Relaxed structures: amorphous Tm0.7Si0.3O1.65 on GaN

The learned potential PET-MAD made the insulator by melting and quenching. DFT then relaxed each cell, the stacks only partly.

A periodic stack with two interfaces, and hydrogen caps where the channel is cut (Ga120H18N120O75Si12Tm28), relaxed in r2SCAN:
373
Lattice="9.5674 5.5237 0 -9.5674 5.5237 0 0 0 45.4708" pbc="T T T"
Ga 0.007 0.034 0.047
Ga 1.569 2.765 0.003
Ga 6.349 5.518 0.005
Ga 4.733 8.258 0.042
Ga -6.302 5.53 0.063
Ga 3.174 5.545 0.096
Ga 0.012 5.591 0.066
Ga -1.56 2.828 0.241
N -3.181 1.857 0.646
N 3.183 1.866 0.643
N 7.962 4.611 0.619
N -3.227 7.363 0.551
N -0.032 7.433 0.598
N 0.02 1.869 0.723
N -7.948 4.641 0.653
N -4.713 4.58 0.675
N 1.568 4.617 0.655
N 4.775 4.606 0.673
N -1.574 4.68 0.724
N 3.123 7.374 0.677
Ga -3.193 7.367 2.549
Ga 0.015 1.839 2.639
Ga 3.19 1.847 2.587
Ga -7.969 4.604 2.588
Ga -4.769 4.6 2.606
Ga -1.595 4.625 2.646
Ga 1.588 4.602 2.602
Ga 4.786 4.599 2.606
Ga -0.005 7.385 2.561
Ga 3.172 7.37 2.607
Ga 6.371 7.361 2.604
Ga -1.596 10.122 2.57
N 0 0 3.237
N -4.784 2.762 3.237
N -1.595 2.762 3.237
N 1.595 2.762 3.237
N 4.784 2.762 3.237
N -6.378 5.524 3.237
N -3.189 5.524 3.237
N 0 5.524 3.237
N 3.189 5.524 3.237
N 6.378 5.524 3.237
N -1.595 8.286 3.237
N 1.595 8.286 3.237
Ga 0 0 5.194
Ga -4.784 2.762 5.194
Ga -1.595 2.762 5.194
Ga 1.595 2.762 5.194
Ga 4.784 2.762 5.194
Ga -6.378 5.524 5.194
Ga -3.189 5.524 5.194
Ga 0 5.524 5.194
Ga 3.189 5.524 5.194
Ga 6.378 5.524 5.194
Ga -1.595 8.286 5.194
Ga 1.595 8.286 5.194
N -3.189 1.841 5.835
N 0 1.841 5.835
N 3.189 1.841 5.835
N -7.973 4.603 5.835
N -4.784 4.603 5.835
N -1.595 4.603 5.835
N 1.595 4.603 5.835
N 4.784 4.603 5.835
N 7.973 4.603 5.835
N -3.189 7.365 5.835
N 0 7.365 5.835
N 3.189 7.365 5.835
Ga -3.189 1.841 7.792
Ga 0 1.841 7.792
Ga 3.189 1.841 7.792
Ga -7.973 4.603 7.792
Ga -4.784 4.603 7.792
Ga -1.595 4.603 7.792
Ga 1.595 4.603 7.792
Ga 4.784 4.603 7.792
Ga 7.973 4.603 7.792
Ga -3.189 7.365 7.792
Ga 0 7.365 7.792
Ga 3.189 7.365 7.792
N 0 0 8.432
N -4.784 2.762 8.432
N -1.595 2.762 8.432
N 1.595 2.762 8.432
N 4.784 2.762 8.432
N -6.378 5.524 8.432
N -3.189 5.524 8.432
N 0 5.524 8.432
N 3.189 5.524 8.432
N 6.378 5.524 8.432
N -1.595 8.286 8.432
N 1.595 8.286 8.432
Ga 0 0 10.389
Ga -4.784 2.762 10.389
Ga -1.595 2.762 10.389
Ga 1.595 2.762 10.389
Ga 4.784 2.762 10.389
Ga -6.378 5.524 10.389
Ga -3.189 5.524 10.389
Ga 0 5.524 10.389
Ga 3.189 5.524 10.389
Ga 6.378 5.524 10.389
Ga -1.595 8.286 10.389
Ga 1.595 8.286 10.389
N -3.189 1.841 11.029
N 0 1.841 11.029
N 3.189 1.841 11.029
N -7.973 4.603 11.029
N -4.784 4.603 11.029
N -1.595 4.603 11.029
N 1.595 4.603 11.029
N 4.784 4.603 11.029
N 7.973 4.603 11.029
N -3.189 7.365 11.029
N 0 7.365 11.029
N 3.189 7.365 11.029
H -3.189 1.841 12.049
H 0 1.841 12.049
H 3.189 1.841 12.049
H -7.973 4.603 12.049
H -1.595 4.603 12.049
H 4.784 4.603 12.049
H -3.189 7.365 12.049
H 0 7.365 12.049
H 3.189 7.365 12.049
H -3.189 1.841 16.009
H 0 1.841 16.009
H 3.189 1.841 16.009
H -7.973 4.603 16.009
H -1.595 4.603 16.009
H 4.784 4.603 16.009
H -3.189 7.365 16.009
H 0 7.365 16.009
H 3.189 7.365 16.009
N -3.189 1.841 17.029
N 0 1.841 17.029
N 3.189 1.841 17.029
N -7.973 4.603 17.029
N -4.784 4.603 17.029
N -1.595 4.603 17.029
N 1.595 4.603 17.029
N 4.784 4.603 17.029
N 7.973 4.603 17.029
N -3.189 7.365 17.029
N 0 7.365 17.029
N 3.189 7.365 17.029
Ga 0 0 17.669
Ga -4.784 2.762 17.669
Ga -1.595 2.762 17.669
Ga 1.595 2.762 17.669
Ga 4.784 2.762 17.669
Ga -6.378 5.524 17.669
Ga -3.189 5.524 17.669
Ga 0 5.524 17.669
Ga 3.189 5.524 17.669
Ga 6.378 5.524 17.669
Ga -1.595 8.286 17.669
Ga 1.595 8.286 17.669
N 0 0 19.626
N -4.784 2.762 19.626
N -1.595 2.762 19.626
N 1.595 2.762 19.626
N 4.784 2.762 19.626
N -6.378 5.524 19.626
N -3.189 5.524 19.626
N 0 5.524 19.626
N 3.189 5.524 19.626
N 6.378 5.524 19.626
N -1.595 8.286 19.626
N 1.595 8.286 19.626
Ga -3.189 1.841 20.266
Ga 0 1.841 20.266
Ga 3.189 1.841 20.266
Ga -7.973 4.603 20.266
Ga -4.784 4.603 20.266
Ga -1.595 4.603 20.266
Ga 1.595 4.603 20.266
Ga 4.784 4.603 20.266
Ga 7.973 4.603 20.266
Ga -3.189 7.365 20.266
Ga 0 7.365 20.266
Ga 3.189 7.365 20.266
N -3.189 1.841 22.223
N 0 1.841 22.223
N 3.189 1.841 22.223
N -7.973 4.603 22.223
N -4.784 4.603 22.223
N -1.595 4.603 22.223
N 1.595 4.603 22.223
N 4.784 4.603 22.223
N 7.973 4.603 22.223
N -3.189 7.365 22.223
N 0 7.365 22.223
N 3.189 7.365 22.223
Ga 0 0 22.863
Ga -4.784 2.762 22.863
Ga -1.595 2.762 22.863
Ga 1.595 2.762 22.863
Ga 4.784 2.762 22.863
Ga -6.378 5.524 22.863
Ga -3.189 5.524 22.863
Ga 0 5.524 22.863
Ga 3.189 5.524 22.863
Ga 6.378 5.524 22.863
Ga -1.595 8.286 22.863
Ga 1.595 8.286 22.863
N 0 0 24.82
N -4.784 2.762 24.82
N -1.595 2.762 24.82
N 1.595 2.762 24.82
N 4.784 2.762 24.82
N -6.378 5.524 24.82
N -3.189 5.524 24.82
N 0 5.524 24.82
N 3.189 5.524 24.82
N 6.378 5.524 24.82
N -1.595 8.286 24.82
N 1.595 8.286 24.82
Ga 1.59 4.576 25.449
Ga 7.964 4.61 25.439
Ga 0.007 7.372 25.395
Ga -3.168 1.842 25.491
Ga 0.003 1.85 25.468
Ga -7.971 4.603 25.453
Ga -4.777 4.606 25.467
Ga -1.611 4.595 25.455
Ga 4.78 4.596 25.484
Ga -6.365 7.37 25.502
Ga -3.205 7.362 25.471
Ga 3.188 7.356 25.451
N 0.028 7.383 27.303
N 0.014 1.822 27.389
N 1.533 4.479 27.386
N -4.746 4.585 27.403
N -1.621 4.609 27.393
N 4.748 4.596 27.448
N 7.92 4.603 27.375
N 3.186 7.308 27.393
N -3.208 7.374 27.419
N 1.603 10.114 27.396
N -3.114 1.837 27.465
N -6.304 7.348 27.48
Ga -0.016 5.531 27.848
Ga -1.591 8.286 27.896
Ga 3.085 5.441 28.027
Ga -6.344 5.48 28.044
Ga 4.805 8.249 27.981
Ga 1.625 8.277 27.976
Ga -0.03 11.023 27.98
Ga 1.621 2.611 28.133
Ga -1.502 2.814 28.146
Ga -3.171 5.544 28.105
Ga 6.34 5.515 28.051
Ga 4.826 2.786 28.194
O -0.053 5.819 29.689
O -1.325 8.126 29.706
O 2.651 5.275 29.799
O 9.416 5.521 29.773
O 4.692 8.182 29.782
O -6.364 5.269 29.859
O -3.23 5.68 29.937
O 1.466 8.022 29.873
O 1.684 2.318 30.001
O -1.141 2.988 29.97
O 6.197 5.521 29.962
O 5.182 3.049 30.061
Si 0.017 7.367 30.253
Tm 0.914 4.167 30.724
Tm -4.726 4.522 30.925
Tm 3.448 6.887 30.939
Tm -1.653 1.145 30.956
Si 5.52 4.384 30.989
Tm -8.074 5.857 31.044
Tm -2.652 7.257 31.423
O -0.381 7.245 31.779
O 4.344 5.082 31.868
O -2.889 9.336 31.986
O -0.177 0.395 32.302
O 4.613 8.342 32.311
O -4.178 5.846 32.586
O -6.859 4.648 32.72
O 1.25 4.749 32.67
O 6.885 6.573 32.808
O 2.372 7.4 32.843
Si 3.279 8.703 33.213
Tm 7.965 4.891 33.54
O -2.098 6.841 33.554
Tm 0.241 6.54 33.755
Tm 3.09 5.019 33.853
Si -3.194 5.701 33.905
O -2.611 4.203 34.114
Tm -3.644 2.209 34.256
O -0.2 8.596 34.479
O -5.584 3.407 34.654
Tm -6.075 5.524 34.828
O 4.836 5.945 34.959
O 4.051 3.505 35.136
O 1.861 6.075 35.139
O 9.157 5.519 35.195
O -3.996 6.1 35.255
O 6.728 4.176 35.47
O -0.787 5.965 35.627
Si 0.283 9.647 35.609
Si 5.154 4.549 35.735
O -2.263 2.053 35.863
O 1.844 9.825 35.92
Tm -1.668 4.064 36.233
Tm -1.991 7.662 36.162
O -6.599 6.601 36.453
O 0.462 3.921 36.874
Tm 1.013 5.954 37.015
O -0.515 9.218 36.996
Tm 8.025 6.008 37.068
O 0.437 1.362 37.331
O 4.892 4.495 37.355
Tm -5.478 7.863 37.603
O -3.374 7.486 37.757
Tm -7.62 5.295 37.862
Si 0.744 2.785 37.986
O -2.422 4.367 38.139
O -0.695 6.811 38.124
O 2.618 6.178 38.555
O 6.563 6.767 38.57
O 2.193 2.915 38.736
O -5.756 5.905 38.79
O 1.985 8.734 38.832
O -0.107 10.71 38.997
Tm 4.846 5.729 39.109
O -0.278 3.025 39.232
Tm -2.509 6.239 39.187
Tm -0.2 8.527 39.257
Si 2.414 7.376 39.657
Tm -2.429 2.909 39.804
Si -5.171 5.7 40.269
O -3.802 4.75 40.4
Si -0.066 0.151 40.523
O 3.824 7.289 40.472
O 1.102 7.161 40.61
O -4.551 7.134 40.731
O -1.718 7.734 40.715
O -1.33 1.064 40.844
Tm 1.099 3.168 40.856
O 5.557 4.89 40.945
O 1.223 1.033 41.017
O -6.168 4.867 41.23
O 0.068 9.772 41.337
O 2.93 4.014 41.522
O -0.929 4.175 41.559
O -3.354 2.397 41.838
Tm -3.435 8.587 41.861
Tm 4.648 6.398 42.323
Tm -0.152 7.654 42.355
Tm -4.523 4.142 42.511
Tm -7.806 5.045 42.683
Tm -1.761 1.258 42.846
Si 3.094 3.785 43.092
Si -1.301 4.526 43.085
O 4.503 3.03 43.547
O -2.809 5.112 43.538
O -1.886 8.285 43.503
O 1.793 2.963 43.625
O 6.269 5.591 43.644
O -0.236 5.65 43.643
O 1.337 8.589 43.596
O 0.04 0.365 43.728
O 3.197 5.313 43.72
O 4.428 8.059 43.742
O -5.998 5.38 43.763
O -1.224 3.092 43.886
Ga -1.647 8.326 45.325
Ga 4.748 2.786 45.428
Ga 1.582 8.346 45.402
Ga -3.156 5.506 45.458

A periodic stack with two interfaces, and hydrogen caps where the channel is cut (Ga120H18N120O75Si12Tm28), relaxed in r2SCAN:
373
Lattice="9.5674 5.5237 0 -9.5674 5.5237 0 0 0 45.3528" pbc="T T T"
Ga -0.003 0.045 0.056
Ga 6.282 5.524 0.13
Ga 1.553 2.799 0.156
Ga 4.701 2.752 0.238
N -4.863 4.614 0.629
N 7.946 4.628 0.601
N -0.131 7.372 0.566
N 3.079 7.418 0.594
N 6.306 7.388 0.609
N 3.111 1.829 0.742
N -0.063 1.872 0.669
N -1.641 4.614 0.651
N 1.549 4.641 0.66
N 4.686 4.636 0.734
N -3.222 7.354 0.676
N 1.569 10.139 0.651
Ga -0.016 1.847 2.609
Ga -3.199 1.856 2.576
Ga -7.966 4.599 2.59
Ga -4.795 4.603 2.577
Ga -1.597 4.605 2.578
Ga 1.591 4.618 2.6
Ga 4.763 4.615 2.644
Ga -3.177 7.355 2.608
Ga -0.019 7.363 2.552
Ga 3.174 7.376 2.554
Ga -1.593 10.124 2.588
Ga -6.391 7.354 2.654
N 0 0 3.237
N -4.784 2.762 3.237
N -1.595 2.762 3.237
N 1.595 2.762 3.237
N 4.784 2.762 3.237
N -6.378 5.524 3.237
N -3.189 5.524 3.237
N 0 5.524 3.237
N 3.189 5.524 3.237
N 6.378 5.524 3.237
N -1.595 8.286 3.237
N 1.595 8.286 3.237
Ga 0 0 5.194
Ga -4.784 2.762 5.194
Ga -1.595 2.762 5.194
Ga 1.595 2.762 5.194
Ga 4.784 2.762 5.194
Ga -6.378 5.524 5.194
Ga -3.189 5.524 5.194
Ga 0 5.524 5.194
Ga 3.189 5.524 5.194
Ga 6.378 5.524 5.194
Ga -1.595 8.286 5.194
Ga 1.595 8.286 5.194
N -3.189 1.841 5.835
N 0 1.841 5.835
N 3.189 1.841 5.835
N -7.973 4.603 5.835
N -4.784 4.603 5.835
N -1.595 4.603 5.835
N 1.595 4.603 5.835
N 4.784 4.603 5.835
N 7.973 4.603 5.835
N -3.189 7.365 5.835
N 0 7.365 5.835
N 3.189 7.365 5.835
Ga -3.189 1.841 7.792
Ga 0 1.841 7.792
Ga 3.189 1.841 7.792
Ga -7.973 4.603 7.792
Ga -4.784 4.603 7.792
Ga -1.595 4.603 7.792
Ga 1.595 4.603 7.792
Ga 4.784 4.603 7.792
Ga 7.973 4.603 7.792
Ga -3.189 7.365 7.792
Ga 0 7.365 7.792
Ga 3.189 7.365 7.792
N 0 0 8.432
N -4.784 2.762 8.432
N -1.595 2.762 8.432
N 1.595 2.762 8.432
N 4.784 2.762 8.432
N -6.378 5.524 8.432
N -3.189 5.524 8.432
N 0 5.524 8.432
N 3.189 5.524 8.432
N 6.378 5.524 8.432
N -1.595 8.286 8.432
N 1.595 8.286 8.432
Ga 0 0 10.389
Ga -4.784 2.762 10.389
Ga -1.595 2.762 10.389
Ga 1.595 2.762 10.389
Ga 4.784 2.762 10.389
Ga -6.378 5.524 10.389
Ga -3.189 5.524 10.389
Ga 0 5.524 10.389
Ga 3.189 5.524 10.389
Ga 6.378 5.524 10.389
Ga -1.595 8.286 10.389
Ga 1.595 8.286 10.389
N -3.189 1.841 11.029
N 0 1.841 11.029
N 3.189 1.841 11.029
N -7.973 4.603 11.029
N -4.784 4.603 11.029
N -1.595 4.603 11.029
N 1.595 4.603 11.029
N 4.784 4.603 11.029
N 7.973 4.603 11.029
N -3.189 7.365 11.029
N 0 7.365 11.029
N 3.189 7.365 11.029
H -3.189 1.841 12.049
H 0 1.841 12.049
H 3.189 1.841 12.049
H -7.973 4.603 12.049
H -1.595 4.603 12.049
H 4.784 4.603 12.049
H -3.189 7.365 12.049
H 0 7.365 12.049
H 3.189 7.365 12.049
H -3.189 1.841 16.009
H 0 1.841 16.009
H 3.189 1.841 16.009
H -7.973 4.603 16.009
H -1.595 4.603 16.009
H 4.784 4.603 16.009
H -3.189 7.365 16.009
H 0 7.365 16.009
H 3.189 7.365 16.009
N -3.189 1.841 17.029
N 0 1.841 17.029
N 3.189 1.841 17.029
N -7.973 4.603 17.029
N -4.784 4.603 17.029
N -1.595 4.603 17.029
N 1.595 4.603 17.029
N 4.784 4.603 17.029
N 7.973 4.603 17.029
N -3.189 7.365 17.029
N 0 7.365 17.029
N 3.189 7.365 17.029
Ga 0 0 17.669
Ga -4.784 2.762 17.669
Ga -1.595 2.762 17.669
Ga 1.595 2.762 17.669
Ga 4.784 2.762 17.669
Ga -6.378 5.524 17.669
Ga -3.189 5.524 17.669
Ga 0 5.524 17.669
Ga 3.189 5.524 17.669
Ga 6.378 5.524 17.669
Ga -1.595 8.286 17.669
Ga 1.595 8.286 17.669
N 0 0 19.626
N -4.784 2.762 19.626
N -1.595 2.762 19.626
N 1.595 2.762 19.626
N 4.784 2.762 19.626
N -6.378 5.524 19.626
N -3.189 5.524 19.626
N 0 5.524 19.626
N 3.189 5.524 19.626
N 6.378 5.524 19.626
N -1.595 8.286 19.626
N 1.595 8.286 19.626
Ga -3.189 1.841 20.266
Ga 0 1.841 20.266
Ga 3.189 1.841 20.266
Ga -7.973 4.603 20.266
Ga -4.784 4.603 20.266
Ga -1.595 4.603 20.266
Ga 1.595 4.603 20.266
Ga 4.784 4.603 20.266
Ga 7.973 4.603 20.266
Ga -3.189 7.365 20.266
Ga 0 7.365 20.266
Ga 3.189 7.365 20.266
N -3.189 1.841 22.223
N 0 1.841 22.223
N 3.189 1.841 22.223
N -7.973 4.603 22.223
N -4.784 4.603 22.223
N -1.595 4.603 22.223
N 1.595 4.603 22.223
N 4.784 4.603 22.223
N 7.973 4.603 22.223
N -3.189 7.365 22.223
N 0 7.365 22.223
N 3.189 7.365 22.223
Ga 0 0 22.863
Ga -4.784 2.762 22.863
Ga -1.595 2.762 22.863
Ga 1.595 2.762 22.863
Ga 4.784 2.762 22.863
Ga -6.378 5.524 22.863
Ga -3.189 5.524 22.863
Ga 0 5.524 22.863
Ga 3.189 5.524 22.863
Ga 6.378 5.524 22.863
Ga -1.595 8.286 22.863
Ga 1.595 8.286 22.863
N 0 0 24.82
N -4.784 2.762 24.82
N -1.595 2.762 24.82
N 1.595 2.762 24.82
N 4.784 2.762 24.82
N -6.378 5.524 24.82
N -3.189 5.524 24.82
N 0 5.524 24.82
N 3.189 5.524 24.82
N 6.378 5.524 24.82
N -1.595 8.286 24.82
N 1.595 8.286 24.82
Ga 3.178 1.838 25.424
Ga -4.786 4.594 25.417
Ga -1.588 4.585 25.44
Ga 4.797 4.627 25.442
Ga -3.16 7.362 25.427
Ga -3.174 1.842 25.507
Ga -0.005 1.83 25.496
Ga 1.613 4.615 25.465
Ga 0.016 7.374 25.461
Ga 3.193 7.359 25.503
Ga -1.581 10.129 25.487
Ga 1.585 10.111 25.486
N -4.765 4.593 27.311
N 3.21 1.866 27.41
N -1.547 4.559 27.364
N 1.677 4.633 27.417
N 4.9 4.589 27.391
N 3.268 7.303 27.447
N -3.108 7.363 27.398
N 0.078 7.368 27.387
N -1.502 10.119 27.411
N 1.63 10.076 27.424
N -3.105 1.832 27.484
N 0.051 1.819 27.473
Ga -4.715 8.271 27.738
Ga -3.167 5.476 27.931
Ga 0.031 5.545 27.93
Ga -4.721 2.78 28.042
Ga 1.621 2.814 28
Ga -6.338 5.484 27.969
Ga -1.534 2.767 28.142
Ga 1.687 8.23 28.14
Ga -1.492 8.301 28.079
Ga 3.327 5.456 28.167
Ga 6.492 5.496 28.154
Ga 0.071 10.999 28.157
O -3.269 5.42 29.699
O -4.778 2.963 29.832
O -0.183 5.327 29.75
O -6.351 5.671 29.753
O 1.442 3.091 29.913
O 3.793 5.24 29.931
O 6.84 5.344 29.908
O -1.233 8.147 29.865
O -9.321 5.463 30.028
O 1.817 8.093 29.978
O -1.125 2.842 30.107
Si 0.101 3.904 30.453
Tm 3.589 7.114 30.919
Tm 1.901 1.206 31.004
Tm -4.875 4.786 31.026
Tm -2.073 6.489 31.016
Tm 0.228 8.997 31.192
Tm 8.099 6.354 31.435
O -3.766 7.686 31.476
Tm 5.813 4.323 31.597
O 0.327 4.374 32.001
O 5.979 6.517 32.127
O -1.614 9.815 32.226
O -0.27 7.013 32.27
O -3.064 4.959 32.399
O 3.909 8.723 32.394
O 0.479 0.982 32.524
O -6.213 6.143 32.454
O 2.262 6.366 32.573
Si 0.758 5.818 32.745
Tm -3.726 2.76 33.332
Tm -4.287 6.914 33.462
O 0.966 9.266 33.632
O 5.192 3.62 33.716
Tm 2.733 8.005 34.063
Tm -1.124 8.712 34.144
Tm -7.697 5.986 34.154
O -1.824 2.597 34.28
O 0.44 5.49 34.286
Tm -1.677 4.766 34.416
O -2.305 6.928 34.365
O -3.917 4.635 34.816
O 4.708 7.475 34.85
O 7.051 4.692 35.144
O -5.653 6.566 35.103
Si 5.526 4.058 35.267
O 1.69 2.211 35.49
O -6.534 4.288 35.514
Si -5.155 5.157 35.696
Tm -1.719 1.105 35.805
O 4.299 4.858 36.019
O -9.171 5.626 36.06
O 2.292 7.292 36.089
O -0.506 7.97 36.148
O -3.978 8.288 36.259
Tm 0.894 5.769 36.423
O -1.175 5.071 36.485
Tm -2.317 6.962 36.732
Tm 1.204 9.13 36.679
Si 1 1.535 36.771
Tm 4.366 6.922 36.78
O -0.419 2.204 37.213
O -4.516 5.426 37.187
Tm 3.532 3.107 37.32
O 6.443 6.646 37.325
O 1.67 4.132 37.55
O 2.095 1.255 37.956
O -4.79 3.013 38.333
Tm -0.429 4.004 38.47
Si -4.208 4.532 38.546
O 1.846 9.05 38.537
O 0.359 6.192 38.58
O -2.614 4.22 38.726
O -2.438 7.138 38.76
O 4.666 3.895 39.023
Tm -2.981 2.058 39.2
Tm -7.245 5.114 39.596
O -5.004 5.318 39.715
O -0.82 2.184 39.88
Si 5.578 4.37 40.24
Si 0.473 6.317 40.16
O 0.207 10.605 40.248
Si -2.223 7.454 40.275
O 5.797 5.983 40.422
O -2.507 9.09 40.483
O -0.064 4.824 40.709
O -0.558 7.509 40.74
Si -0.256 1.005 40.805
O 1.874 6.389 40.973
O -3.345 3.359 41.255
O -2.872 6.393 41.286
O -6.704 4.083 41.425
O 1.26 1.482 41.464
O 4.946 3.898 41.678
Tm -4.774 4.932 41.899
O 8.189 6.041 41.866
Tm -0.476 9.478 42.072
Tm -1.771 4.661 42.249
Tm 1.62 4.54 42.357
Tm 2.717 7.768 42.407
Tm 6.373 7.146 42.47
Si 1.636 1.123 43.036
Si 5.77 3.752 43.077
O 4.591 8.23 43.433
O -2.199 8.751 43.358
O -1.754 2.804 43.496
O -0.02 5.21 43.477
O 2.871 5.727 43.503
O -6.514 5.938 43.455
O 1.01 8.432 43.461
O 1.618 2.658 43.636
O -3.354 5.273 43.56
O 5.925 5.302 43.65
O -9.115 5.668 43.59
O 4.757 2.777 43.807
Ga -1.643 2.799 45.311
Ga -3.252 5.51 45.334
Ga -0.06 5.507 45.299
Ga -6.416 5.564 45.346
Ga 3.129 5.567 45.318
Ga -1.731 8.316 45.272
Ga 1.435 8.328 45.288
Ga 4.695 8.316 45.285
